Relaxed structures from a DFT study of Co on Si's site in SiGe (F-43m)

They can include metastable forms and reference structures, such as a clean host or a free molecule. Learned potentials proposed many of the starting structures, and made any amorphous part.

A periodic cell (CoGe128Si127, charge -2, net moment 3 μB), relaxed in HSE06:
256
Lattice="-11.1025 11.1025 11.1025 11.1025 -11.1025 11.1025 11.1025 11.1025 -11.1025" pbc="T T T"
Si 15.268 6.934 -6.936
Si 6.942 9.712 -6.941
Si 12.491 9.71 -6.94
Si 6.935 15.264 -6.936
Ge 5.55 8.327 -5.551
Ge 11.101 8.322 -5.553
Ge 8.334 11.103 -5.559
Ge 13.868 5.56 -5.542
Ge 5.549 13.879 -5.546
Si 15.268 4.166 -4.168
Si 6.942 6.935 -4.167
Si 12.494 6.948 -4.154
Si 4.165 9.712 -4.159
Si 9.716 9.712 -4.166
Si 6.948 12.486 -4.173
Si 4.153 15.256 -4.151
Ge 2.775 2.777 -2.775
Ge 11.101 5.549 -2.78
Ge 5.55 5.552 -2.775
Ge 8.326 8.327 -2.775
Ge 5.56 11.112 -2.785
Ge 2.772 13.875 -2.75
Ge 8.321 13.879 -2.774
Ge 5.547 16.65 -2.772
Ge 2.776 19.424 -2.774
Si 4.157 1.387 -1.382
Si 1.389 4.168 -1.387
Si 6.942 4.161 -1.39
Si 12.491 4.162 -1.393
Si 4.165 6.943 -1.39
Si 9.716 6.936 -1.39
Si 1.424 9.72 -1.383
Si 6.934 9.712 -1.39
Si 4.158 12.453 -1.383
Si 9.709 12.488 -1.387
Si 6.926 15.256 -1.378
Si 4.153 18.029 -1.378
Si 1.385 20.812 -1.387
Ge 2.772 -0.003 0.003
Ge 8.327 0 -0.002
Ge 13.875 0.003 -0.003
Ge 19.429 -0.002 0.001
Ge 0.002 2.778 0.003
Ge 5.55 2.777 0.001
Ge 11.105 2.773 -0.003
Ge 16.653 2.775 -0.002
Ge 8.334 5.543 0.001
Ge 2.774 5.56 0.002
Ge 13.877 5.551 -0.002
Ge 5.56 8.317 0.01
Ge 11.1 8.327 0.001
Ge 0.003 8.352 0.004
Ge 2.756 11.122 0.019
Ge 8.317 11.104 0.002
Ge 0.019 13.859 0.019
Ge 5.525 13.875 0.004
Ge 2.772 16.628 0.004
Ge 0.001 19.42 0.002
Si 9.72 -1.382 1.388
Si 15.26 -1.382 1.388
Si 1.387 1.388 1.388
Si 6.938 1.388 1.388
Si 12.49 1.388 1.388
Si 18.041 1.388 1.388
Si -1.387 4.168 1.39
Si 4.162 4.168 1.386
Si 9.72 4.158 1.388
Si 15.26 4.158 1.388
Si 6.948 6.929 1.383
Si 12.49 6.939 1.388
Si 1.387 6.954 1.388
Si -1.383 9.72 1.425
Si 4.158 9.72 1.351
Si 9.709 9.716 1.386
Co 1.387 12.49 1.388
Si 6.923 12.49 1.388
Si 4.158 15.261 1.425
Si 1.387 18.026 1.388
Si -1.387 20.812 1.386
Ge 8.334 -2.768 2.775
Ge 13.877 -2.775 2.778
Ge 0.002 -0.003 2.773
Ge 5.55 -0.002 2.775
Ge 11.105 0.003 2.779
Ge 16.653 0 2.778
Ge -2.776 2.777 2.775
Ge 2.772 2.778 2.773
Ge 8.327 2.775 2.778
Ge 13.875 2.773 2.779
Ge 16.645 5.543 2.775
Ge 0.001 5.56 2.774
Ge 5.549 5.556 2.776
Ge 11.102 5.551 2.778
Ge 8.321 8.328 2.776
Ge 2.772 8.352 2.772
Ge 0.019 11.122 2.756
Ge 5.525 11.106 2.772
Ge -2.751 13.875 2.773
Ge 2.756 13.859 2.756
Ge 8.317 13.877 2.774
Ge 0.003 16.628 2.772
Ge -2.775 19.424 2.776
Ge 2.774 19.42 2.774
Si 9.716 -4.161 4.166
Si 6.942 -1.386 4.166
Si 12.491 -1.387 4.169
Si -1.383 1.387 4.158
Si 4.157 1.388 4.158
Si 9.715 1.389 4.169
Si 15.264 1.386 4.169
Si 1.385 4.168 4.162
Si 6.935 4.166 4.162
Si 12.488 4.162 4.169
Si -1.391 6.943 4.166
Si 9.711 6.942 4.162
Si 15.264 6.936 4.166
Si 4.153 6.951 4.154
Si -4.16 9.712 4.166
Si 1.35 9.72 4.159
Si 6.926 9.724 4.154
Si -1.383 12.453 4.159
Si 4.158 12.528 4.158
Si 9.709 12.492 4.162
Si -4.152 15.256 4.154
Si 1.425 15.261 4.159
Si 6.934 15.269 4.166
Si -1.379 18.029 4.154
Ge 5.543 2.775 5.544
Ge 2.776 5.556 5.55
Ge 5.547 8.331 5.548
Ge 11.103 8.334 5.544
Ge 2.772 11.106 5.526
Ge 8.321 11.102 5.55
Ge -5.547 13.879 5.55
Ge 0.003 13.875 5.526
Ge -2.772 16.65 5.548
Ge 8.326 -5.552 5.551
Ge 5.55 -2.776 5.551
Ge 11.101 -2.774 5.556
Ge 2.774 -0.002 5.551
Ge 8.328 -0.001 5.556
Ge 13.876 0.001 5.56
Ge 0 2.777 5.551
Ge 11.103 2.774 5.561
Ge 13.878 5.549 5.556
Ge -2.776 5.552 5.551
Ge 8.326 5.551 5.552
Ge -5.551 8.327 5.551
Ge 0.009 8.317 5.561
Ge -2.786 11.112 5.561
Ge 5.56 13.869 5.561
Si 9.716 -6.937 6.942
Si 6.942 -4.16 6.943
Si 12.494 -4.173 6.93
Si 4.165 -1.386 6.942
Si 1.387 1.388 6.939
Si 6.929 1.392 6.93
Si -1.391 4.161 6.942
Si 4.161 4.166 6.936
Si 9.711 4.166 6.944
Si -4.168 6.935 6.943
Si 1.383 6.929 6.949
Si 6.935 6.943 6.936
Si 12.485 6.948 6.93
Si -6.942 9.712 6.942
Si -1.391 9.712 6.935
Si 4.153 9.724 6.927
Si 9.711 9.716 6.936
Si -4.174 12.486 6.949
Si 1.387 12.49 6.924
Si 6.948 12.495 6.949
Si -6.937 15.264 6.936
Si -1.379 15.256 6.927
Si 9.724 -1.378 6.951
Si 12.49 1.388 6.955
Ge 8.334 -8.328 8.335
Ge 5.55 -5.552 8.327
Ge 11.101 -5.547 8.329
Ge 2.774 -2.768 8.335
Ge 8.33 -2.772 8.331
Ge 13.868 -2.785 8.318
Ge -0.002 0 8.328
Ge 5.555 -0.001 8.329
Ge 2.777 2.775 8.328
Ge 8.317 2.766 8.318
Ge 0 5.543 8.335
Ge 5.551 5.551 8.327
Ge 11.111 5.56 8.318
Ge -2.776 8.327 8.327
Ge 2.776 8.328 8.322
Ge 8.326 8.326 8.327
Ge -5.56 11.103 8.335
Ge 0.001 11.104 8.318
Ge 5.549 11.102 8.322
Ge -2.775 13.879 8.322
Ge 2.774 13.877 8.318
Ge 11.105 0.003 8.352
Si 9.72 -9.714 9.72
Si 6.942 -6.937 9.717
Si 4.165 -4.161 9.717
Si 9.724 -4.152 9.724
Si 1.388 -1.382 9.72
Si 6.95 -1.378 9.724
Si 4.168 1.389 9.716
Si 9.719 1.425 9.72
Si 1.387 4.158 9.72
Si 6.943 4.166 9.712
Si 12.452 4.158 9.72
Si -1.391 6.936 9.717
Si 4.161 6.942 9.712
Si 9.711 6.934 9.712
Si -4.167 9.712 9.717
Si 1.385 9.716 9.71
Si 6.935 9.716 9.712
Si -1.387 12.488 9.71
Si 4.162 12.492 9.71
Ge 8.328 -5.547 11.102
Ge 5.555 -2.774 11.102
Ge 2.778 0.003 11.105
Ge 8.351 0.003 11.106
Ge -0.004 2.773 11.105
Ge 5.56 2.774 11.104
Ge -2.781 5.549 11.102
Ge 2.777 5.551 11.103
Ge 8.317 5.56 11.112
Ge -5.554 8.322 11.102
Ge 0 8.327 11.101
Ge 5.543 8.334 11.103
Si 6.929 -4.173 12.495
Si 4.168 -1.387 12.492
Si 1.387 1.388 12.491
Si 6.954 1.388 12.491
Si -1.393 4.162 12.492
Si 4.168 4.162 12.489
Si 9.719 4.158 12.453
Si -4.155 6.949 12.495
Si 1.387 6.939 12.491
Si 6.929 6.948 12.486
Si -6.941 9.71 12.492
Ge 2.777 -2.775 13.878
Ge 8.317 -2.785 13.869
Ge -0.004 0.003 13.876
Ge 5.56 0.001 13.877
Ge 2.778 2.773 13.876
Ge 5.555 5.549 13.879
Ge -5.543 5.561 13.869
Ge -0.002 5.551 13.878
Si 1.387 -1.382 15.261
Si 4.168 1.386 15.265
Si 1.388 4.158 15.261
Si 4.165 6.936 15.264
Ge 2.774 5.543 16.646
Ge 2.777 0 16.653
Ge -0.002 2.775 16.653
Si 1.387 1.388 18.042
Ge 0 -0.002 19.43

A periodic cell (CoGe128Si127, charge -1, net moment 2 μB), relaxed in DD-r2SCAN (7.7% exact exchange):
256
Lattice="-11.0769 11.0769 11.0769 11.0769 -11.0769 11.0769 11.0769 11.0769 -11.0769" pbc="T T T"
Ge 11.074 11.077 -8.308
Si 9.692 6.926 -6.927
Si 6.919 9.695 -6.919
Si 9.689 12.462 -6.922
Si 6.915 15.227 -6.916
Ge 5.534 8.311 -5.531
Ge 11.075 8.31 -5.54
Ge 8.304 11.079 -5.535
Ge 5.531 13.845 -5.525
Si 4.153 4.153 -4.154
Si 6.924 6.921 -4.155
Si 12.463 6.921 -4.163
Si 9.693 9.693 -4.154
Si 4.151 9.694 -4.138
Si 6.92 12.46 -4.145
Si 4.142 15.22 -4.129
Ge 2.768 2.769 -2.768
Ge 5.539 5.536 -2.77
Ge 11.077 5.532 -2.783
Ge 16.611 5.535 -2.777
Ge 2.763 8.313 -2.751
Ge 8.31 8.306 -2.77
Ge 13.844 8.306 -2.773
Ge 5.533 11.083 -2.751
Ge 2.761 13.839 -2.727
Si 4.155 1.385 -1.385
Si 20.766 1.385 -1.385
Si 6.93 4.15 -1.391
Si 1.384 4.154 -1.383
Si 12.462 4.15 -1.394
Si 17.995 4.152 -1.389
Si 4.158 6.921 -1.383
Si 9.696 6.916 -1.391
Si 15.227 6.92 -1.388
Si 6.925 9.688 -1.383
Si 12.461 9.69 -1.385
Si 1.407 9.709 -1.34
Si 4.137 12.439 -1.34
Si 1.362 15.214 -1.339
Ge 2.77 0 0.001
Ge 8.312 0.003 -0.004
Ge 13.841 0.005 -0.005
Ge 19.379 0.001 -0.002
Ge 5.543 2.769 -0.002
Ge 11.081 2.765 -0.005
Ge 16.609 2.767 -0.004
Ge 2.769 5.538 0.002
Ge 8.321 5.525 -0.002
Ge 13.843 5.534 -0.004
Ge 5.564 8.281 0.003
Ge 11.077 8.303 -0.002
Ge 8.307 11.076 0.002
Ge 5.537 13.852 0.003
Ge 2.775 16.616 0.003
Ge -0.002 19.385 0.002
Ge 2.771 11.075 0.098
Ge -0.003 13.848 0.099
Si 4.157 -1.383 1.386
Si 9.701 -1.375 1.384
Si 15.221 -1.375 1.385
Si 20.764 -1.383 1.383
Si 1.384 1.385 1.385
Si 6.927 1.385 1.385
Si 12.461 1.385 1.385
Si 17.994 1.385 1.385
Si 9.701 4.145 1.385
Si 15.221 4.145 1.384
Si 4.157 4.153 1.383
Si 1.384 6.925 1.385
Si 6.942 6.904 1.384
Si 12.461 6.918 1.385
Si 4.184 9.661 1.373
Si 9.693 9.689 1.383
Co 1.384 12.462 1.385
Si 6.921 12.462 1.385
Si 4.185 15.263 1.396
Si 1.384 17.999 1.385
Ge -0.004 11.076 2.67
Ge 2.77 13.849 2.671
Ge 2.77 -2.768 2.767
Ge 8.321 -2.755 2.772
Ge 13.843 -2.764 2.773
Ge 19.379 -2.765 2.771
Ge 5.543 0.001 2.772
Ge 11.081 0.005 2.775
Ge 16.61 0.003 2.773
Ge 2.771 2.77 2.769
Ge 8.312 2.767 2.773
Ge 13.841 2.765 2.775
Ge 19.379 2.769 2.772
Ge -0.002 5.538 2.767
Ge 5.543 5.535 2.771
Ge 11.079 5.534 2.773
Ge 16.6 5.525 2.772
Ge 2.774 8.308 2.766
Ge 8.311 8.303 2.771
Ge 13.844 8.303 2.772
Ge 5.537 11.071 2.766
Ge 11.076 11.075 2.769
Ge -0.007 16.616 2.767
Si 1.361 9.71 4.108
Si -1.369 12.439 4.109
Si 4.136 12.485 4.108
Si 1.407 15.215 4.109
Si 4.158 -4.151 4.152
Si 9.696 -4.146 4.161
Si 15.227 -4.15 4.158
Si 1.384 -1.384 4.152
Si 6.93 -1.38 4.161
Si 12.462 -1.38 4.164
Si 4.155 1.385 4.155
Si 9.695 1.386 4.164
Si 15.226 1.384 4.164
Si 1.383 4.154 4.152
Si 6.926 4.152 4.158
Si 12.46 4.15 4.164
Si -1.39 6.921 4.152
Si 4.152 6.921 4.15
Si 9.694 6.92 4.158
Si 15.225 6.916 4.161
Si 6.924 9.694 4.15
Si 12.461 9.69 4.155
Ge 8.31 -5.537 5.539
Ge 13.844 -5.536 5.542
Ge 5.539 -2.766 5.539
Ge 2.768 0 5.538
Ge 0 2.769 5.538
Ge 5.54 2.768 5.543
Ge -2.772 5.536 5.539
Ge 2.77 5.537 5.537
Ge 8.31 5.535 5.546
Ge 0.005 8.313 5.52
Ge 5.537 8.309 5.533
Ge 11.078 8.305 5.543
Ge -2.765 11.083 5.521
Ge 2.761 11.085 5.496
Ge 8.308 11.076 5.537
Ge 0.007 13.839 5.496
Ge 5.532 13.841 5.52
Ge -2.769 16.615 5.533
Ge 2.763 16.611 5.521
Ge 11.077 -2.762 5.552
Ge 8.313 0.001 5.552
Ge 13.843 0.003 5.555
Ge 11.079 2.767 5.555
Ge 13.844 5.532 5.552
Si 9.693 -6.923 6.923
Si 6.924 -4.152 6.924
Si 12.463 -4.151 6.932
Si 4.153 -1.383 6.923
Si 9.702 -1.374 6.947
Si 1.384 1.385 6.923
Si 6.925 1.387 6.932
Si 12.461 1.385 6.949
Si -1.385 4.153 6.923
Si 4.152 4.154 6.923
Si 9.693 4.152 6.939
Si -4.157 6.921 6.924
Si 1.382 6.926 6.914
Si 6.92 6.925 6.922
Si 12.458 6.92 6.932
Si -6.925 9.693 6.923
Si -1.384 9.694 6.907
Si 4.142 9.703 6.899
Si 9.692 9.694 6.923
Si -4.152 12.46 6.914
Si 1.384 12.462 6.898
Si 6.919 12.464 6.914
Si -1.375 15.22 6.899
Si 4.151 15.229 6.907
Ge 11.075 -5.54 8.309
Ge 8.307 -2.768 8.313
Ge -0.001 0.001 8.309
Ge 5.536 -0.001 8.309
Ge 11.084 0.008 8.35
Ge -2.769 2.771 8.309
Ge 2.768 2.769 8.309
Ge 8.312 2.764 8.326
Ge -5.54 5.538 8.313
Ge 0.001 5.541 8.304
Ge 5.535 5.54 8.307
Ge 11.082 5.533 8.326
Ge -8.307 8.309 8.31
Ge -2.767 8.311 8.3
Ge 2.767 8.315 8.294
Ge 8.305 8.311 8.307
Ge -5.537 11.079 8.304
Ge 0.002 11.08 8.292
Ge 5.531 11.078 8.294
Ge -2.764 13.845 8.294
Ge 2.766 13.844 8.292
Ge 8.304 13.845 8.304
Si 9.692 -4.156 9.696
Si 6.92 -1.384 9.696
Si -1.385 1.384 9.694
Si 4.153 1.385 9.694
Si 9.708 1.407 9.738
Si -4.152 4.153 9.696
Si 1.384 4.156 9.691
Si 6.92 4.159 9.694
Si -6.925 6.926 9.696
Si -1.383 6.927 9.688
Si 4.149 6.931 9.686
Si 9.687 6.926 9.694
Si -9.694 9.693 9.694
Si -4.151 9.695 9.688
Si 1.383 9.697 9.683
Si 6.915 9.697 9.686
Si -1.381 12.461 9.683
Si 4.149 12.463 9.683
Ge 11.074 -8.307 11.078
Ge 8.302 -5.542 11.075
Ge 5.533 -2.774 11.075
Ge 11.07 -2.769 11.08
Ge 2.768 -0.002 11.078
Ge 8.307 -0.006 11.08
Ge -0.001 2.772 11.078
Ge 5.537 2.771 11.079
Ge -2.766 5.544 11.075
Ge 2.767 5.544 11.075
Ge 8.28 5.565 11.08
Ge -5.534 8.312 11.075
Ge 0.002 8.313 11.073
Ge 5.524 8.322 11.075
Si 9.687 -6.924 12.463
Si 6.902 -4.173 12.462
Si 4.152 -1.388 12.463
Si 9.66 -1.416 12.472
Si 1.384 1.385 12.462
Si 6.924 1.385 12.462
Si -1.384 4.158 12.463
Si 4.152 4.158 12.46
Si 9.66 4.185 12.451
Si -4.135 6.943 12.462
Si 1.384 6.928 12.462
Si 6.903 6.943 12.461
Ge 8.28 -2.796 13.844
Ge 5.537 -0.001 13.844
Ge -2.77 2.771 13.844
Ge 2.768 2.772 13.846
Ge 8.307 2.775 13.844
Ge 0 5.544 13.848
Ge 5.534 5.544 13.848
Ge -5.512 5.566 13.844
Si 6.919 -1.389 15.229
Si -1.385 1.385 15.229
Si 4.153 1.384 15.229
Si -4.152 4.159 15.229
Si 1.384 4.156 15.232
Si 6.92 4.153 15.227
Ge 5.535 -2.771 16.616
Ge 2.768 0.001 16.615
Ge -0.001 2.769 16.614
Ge 5.536 2.771 16.614
Si 1.384 1.385 18
Ge 0 0 19.386

A periodic cell (CoGe128Si127, charge -2, net moment 3 μB), relaxed in DD-r2SCAN (7.7% exact exchange):
256
Lattice="-11.0769 11.0769 11.0769 11.0769 -11.0769 11.0769 11.0769 11.0769 -11.0769" pbc="T T T"
Si 6.925 9.69 -6.924
Si 12.463 9.687 -6.924
Si 6.92 15.229 -6.92
Ge 13.836 5.544 -5.532
Ge 5.538 8.308 -5.537
Ge 11.076 8.303 -5.54
Ge 8.314 11.078 -5.544
Ge 5.536 13.847 -5.533
Si 6.926 6.919 -4.157
Si 9.693 9.69 -4.156
Si 6.93 12.457 -4.161
Si 12.466 6.93 -4.146
Si 4.156 9.69 -4.148
Si 4.144 15.221 -4.141
Ge 2.768 2.771 -2.768
Ge 5.538 5.539 -2.769
Ge 11.076 5.537 -2.774
Ge 8.306 8.308 -2.768
Ge 5.544 11.087 -2.775
Ge 8.302 13.847 -2.767
Ge 5.534 16.612 -2.765
Ge 2.769 19.38 -2.767
Ge 2.765 13.843 -2.744
Si 4.149 1.384 -1.379
Si 1.386 4.159 -1.383
Si 6.925 4.152 -1.387
Si 12.463 4.153 -1.389
Si 4.156 6.928 -1.387
Si 9.693 6.92 -1.387
Si 1.42 9.702 -1.374
Si 6.917 9.69 -1.387
Si 4.143 12.426 -1.374
Si 9.687 12.46 -1.383
Si 6.91 15.221 -1.375
Si 4.144 17.988 -1.375
Si 1.382 20.764 -1.383
Ge 2.766 -0.003 0.003
Ge 8.308 0 -0.001
Ge 13.843 0.002 -0.003
Ge 19.385 -0.002 0.001
Ge 0.002 2.772 0.003
Ge 5.537 2.771 0.001
Ge 11.079 2.767 -0.003
Ge 16.614 2.769 -0.001
Ge 2.767 5.547 0.002
Ge 8.314 5.532 0.001
Ge 13.845 5.538 -0.001
Ge 0.003 8.332 0.004
Ge 5.544 8.302 0.01
Ge 11.075 8.308 0.001
Ge 2.737 11.109 0.033
Ge 8.298 11.078 0.002
Ge 0.031 13.814 0.032
Ge 5.513 13.843 0.004
Ge 2.765 16.591 0.004
Ge 0.001 19.376 0.002
Si 4.143 9.702 1.349
Si 9.697 -1.38 1.386
Si 15.225 -1.38 1.384
Si 1.384 1.385 1.385
Si 6.923 1.385 1.385
Si 12.461 1.385 1.385
Si 17.999 1.385 1.385
Si 9.697 4.149 1.384
Si 15.225 4.149 1.386
Si -1.384 4.159 1.387
Si 4.152 4.159 1.383
Si 1.384 6.939 1.385
Si 6.93 6.916 1.38
Si 12.461 6.923 1.385
Si -1.375 9.702 1.421
Si 9.687 9.693 1.383
Co 1.384 12.462 1.385
Si 6.907 12.462 1.385
Si 4.143 15.221 1.421
Si 1.384 17.984 1.385
Si -1.384 20.764 1.383
Ge 0.032 11.109 2.737
Ge 2.737 13.814 2.738
Ge 8.314 -2.763 2.769
Ge 13.845 -2.769 2.771
Ge 0.002 -0.003 2.767
Ge 5.537 -0.002 2.769
Ge 11.079 0.002 2.773
Ge 16.614 0 2.771
Ge -2.769 2.771 2.769
Ge 2.766 2.772 2.767
Ge 8.308 2.769 2.771
Ge 13.843 2.767 2.773
Ge 0.001 5.547 2.768
Ge 5.536 5.543 2.77
Ge 11.077 5.538 2.771
Ge 16.608 5.532 2.769
Ge 2.766 8.332 2.766
Ge 8.302 8.309 2.77
Ge 5.513 11.08 2.766
Ge -2.745 13.843 2.766
Ge 8.298 13.845 2.768
Ge 0.003 16.591 2.766
Ge -2.768 19.38 2.77
Ge 2.767 19.376 2.768
Si -1.38 1.384 4.149
Si 4.149 1.385 4.149
Si 4.144 6.935 4.145
Si 1.348 9.702 4.144
Si 6.91 9.702 4.145
Si -1.375 12.426 4.144
Si 4.143 12.498 4.144
Si -4.142 15.221 4.145
Si 1.42 15.221 4.144
Si -1.376 17.988 4.145
Si 9.693 -4.151 4.157
Si 6.926 -1.383 4.157
Si 12.463 -1.383 4.159
Si 9.693 1.386 4.159
Si 15.229 1.383 4.159
Si 1.382 4.159 4.153
Si 6.92 4.157 4.153
Si 12.459 4.153 4.159
Si -1.388 6.928 4.157
Si 9.689 6.926 4.153
Si 15.229 6.92 4.157
Si -4.149 9.69 4.157
Si 9.687 12.463 4.153
Si 6.917 15.233 4.157
Si 4.156 17.995 4.157
Ge 8.306 -5.539 5.539
Ge 5.538 -2.77 5.539
Ge 11.076 -2.768 5.544
Ge 2.768 -0.002 5.538
Ge 8.309 -0.001 5.544
Ge 13.844 0.001 5.548
Ge 0 2.771 5.538
Ge 5.532 2.768 5.532
Ge 11.078 2.768 5.548
Ge -2.769 5.539 5.539
Ge 2.769 5.543 5.537
Ge 8.307 5.538 5.54
Ge 13.846 5.537 5.544
Ge -5.538 8.308 5.539
Ge 0.009 8.302 5.545
Ge 5.534 8.312 5.535
Ge 11.077 8.314 5.532
Ge -2.776 11.086 5.545
Ge 2.765 11.08 5.514
Ge 8.302 11.076 5.537
Ge -5.534 13.847 5.537
Ge 0.003 13.843 5.514
Ge 5.544 13.837 5.545
Ge -2.766 16.612 5.535
Si 9.693 -6.92 6.926
Si 6.926 -4.15 6.927
Si 12.466 -4.161 6.916
Si 4.156 -1.383 6.926
Si 9.701 -1.375 6.936
Si 1.384 1.385 6.923
Si 6.915 1.389 6.916
Si 12.461 1.385 6.939
Si -1.388 4.152 6.926
Si 4.152 4.157 6.921
Si 9.689 4.156 6.929
Si -4.158 6.919 6.927
Si 1.379 6.916 6.931
Si 6.919 6.927 6.92
Si 12.456 6.93 6.916
Si -6.925 9.69 6.926
Si -1.387 9.69 6.918
Si 4.144 9.702 6.911
Si 9.689 9.694 6.92
Si -4.162 12.457 6.931
Si 1.384 12.462 6.908
Si 6.93 12.466 6.931
Si -6.921 15.229 6.921
Si -1.375 15.221 6.911
Si 4.156 15.233 6.918
Ge 8.314 -8.308 8.314
Ge 5.538 -5.539 8.307
Ge 11.076 -5.534 8.31
Ge 2.768 -2.763 8.315
Ge 8.311 -2.765 8.312
Ge 13.836 -2.775 8.302
Ge -0.002 0 8.309
Ge 5.543 -0.001 8.31
Ge 11.08 0.003 8.333
Ge 2.771 2.769 8.309
Ge 8.301 2.76 8.302
Ge 0 5.532 8.314
Ge 5.539 5.538 8.308
Ge 11.086 5.545 8.302
Ge -2.769 8.308 8.307
Ge 2.769 8.309 8.303
Ge 8.307 8.307 8.308
Ge -5.545 11.078 8.314
Ge 0.001 11.078 8.299
Ge 5.536 11.076 8.303
Ge -2.768 13.847 8.303
Ge 2.767 13.845 8.299
Si 9.697 -9.692 9.697
Si 6.925 -6.92 9.694
Si 4.156 -4.151 9.694
Si 9.701 -4.142 9.702
Si 1.385 -1.38 9.697
Si 6.935 -1.375 9.702
Si 4.158 1.386 9.694
Si 9.702 1.421 9.703
Si 1.384 4.149 9.697
Si 12.425 4.144 9.703
Si 6.928 4.156 9.69
Si -1.388 6.92 9.694
Si 4.152 6.926 9.69
Si 9.689 6.918 9.69
Si -4.157 9.689 9.694
Si 1.382 9.693 9.688
Si 6.92 9.694 9.69
Si -1.384 12.46 9.688
Si 4.152 12.463 9.688
Ge 8.309 -5.534 11.077
Ge 5.543 -2.768 11.077
Ge 2.772 0.002 11.08
Ge 8.332 0.003 11.081
Ge -0.003 2.767 11.08
Ge 5.547 2.768 11.079
Ge -2.775 5.537 11.077
Ge 2.771 5.538 11.078
Ge 8.301 5.545 11.087
Ge -5.541 8.303 11.077
Ge 0 8.308 11.076
Ge 5.532 8.314 11.078
Si 9.702 4.144 12.426
Si 6.915 -4.161 12.467
Si 4.158 -1.383 12.464
Si 1.384 1.385 12.462
Si 6.938 1.385 12.462
Si -1.39 4.153 12.464
Si 4.158 4.153 12.46
Si -4.147 6.93 12.467
Si 1.384 6.923 12.462
Si 6.915 6.93 12.457
Si -6.925 9.687 12.464
Ge 2.771 -2.769 13.846
Ge 8.301 -2.775 13.837
Ge -0.003 0.002 13.844
Ge 5.547 0.001 13.845
Ge 2.772 2.767 13.844
Ge -5.533 5.544 13.837
Ge -0.002 5.538 13.846
Ge 5.543 5.537 13.847
Si 1.384 -1.38 15.226
Si 4.158 1.383 15.23
Si 1.385 4.149 15.226
Si 4.156 6.92 15.229
Ge 2.771 0 16.615
Ge -0.002 2.769 16.615
Ge 2.768 5.532 16.609
Si 1.384 1.385 18
Ge 0 -0.002 19.385
